Relaxed structures from a DFT study of gaseous Rh(CO)(PMe3); name: carbonyl(trimethylphosphine)rhodium

They can include metastable forms and fragments. An ion may have rearranged or come apart. Learned potentials proposed many of the starting structures.

The neutral form of Rh(CO)(PMe3) (4 C, 9 H, 1 O, 1 P and 1 Rh atoms, doublet), relaxed in ωB97X-D3(BJ):
16
pbc="F F F"
Rh -0.672 2.15 0.351
C -1.282 3.922 0.655
O -1.659 4.987 0.84
C 0.982 -0.828 1.337
P 0.029 -0.052 -0.011
C 1.112 -0.328 -1.452
C -1.298 -1.272 -0.291
H 1.265 -1.863 1.089
H 1.89 -0.237 1.527
H 0.378 -0.826 2.257
H 0.593 0 -2.365
H 2.023 0.277 -1.344
H 1.389 -1.39 -1.553
H -0.891 -2.283 -0.452
H -1.97 -1.285 0.58
H -1.888 -0.973 -1.17

The cation of Rh(CO)(PMe3) (4 C, 9 H, 1 O, 1 P and 1 Rh atoms, charge +1, singlet), relaxed in ωB97X-D3(BJ):
16
pbc="F F F"
Rh -0.442 2.22 -0.735
C -0.98 1.33 -2.224
O -1.313 0.76 -3.151
C 0.685 0.634 1.76
P 0.029 0.265 0.117
C 1.289 -0.675 -0.758
C -1.378 -0.835 0.342
H 0.95 -0.307 2.268
H 1.59 1.254 1.681
H -0.07 1.157 2.366
H 0.914 -0.97 -1.749
H 2.191 -0.06 -0.89
H 1.542 -1.581 -0.186
H -1.061 -1.738 0.886
H -2.166 -0.322 0.911
H -1.781 -1.13 -0.637

The anion of Rh(CO)(PMe3) (4 C, 9 H, 1 O, 1 P and 1 Rh atoms, charge -1, singlet), relaxed in ωB97X-D3(BJ):
16
pbc="F F F"
Rh 0.747 -2.296 0.367
C 0.491 -3.285 -1.13
O 0.189 -3.58 -2.232
C -1.581 0.081 0.001
P 0.199 -0.196 0.412
C 0.956 0.751 -0.981
C 0.338 1.156 1.695
H -1.825 -0.521 -0.886
H -2.203 -0.282 0.834
H -1.811 1.145 -0.191
H 0.808 0.176 -1.906
H 0.521 1.762 -1.092
H 2.04 0.837 -0.81
H 1.398 1.273 1.975
H -0.214 0.848 2.598
H -0.053 2.131 1.348
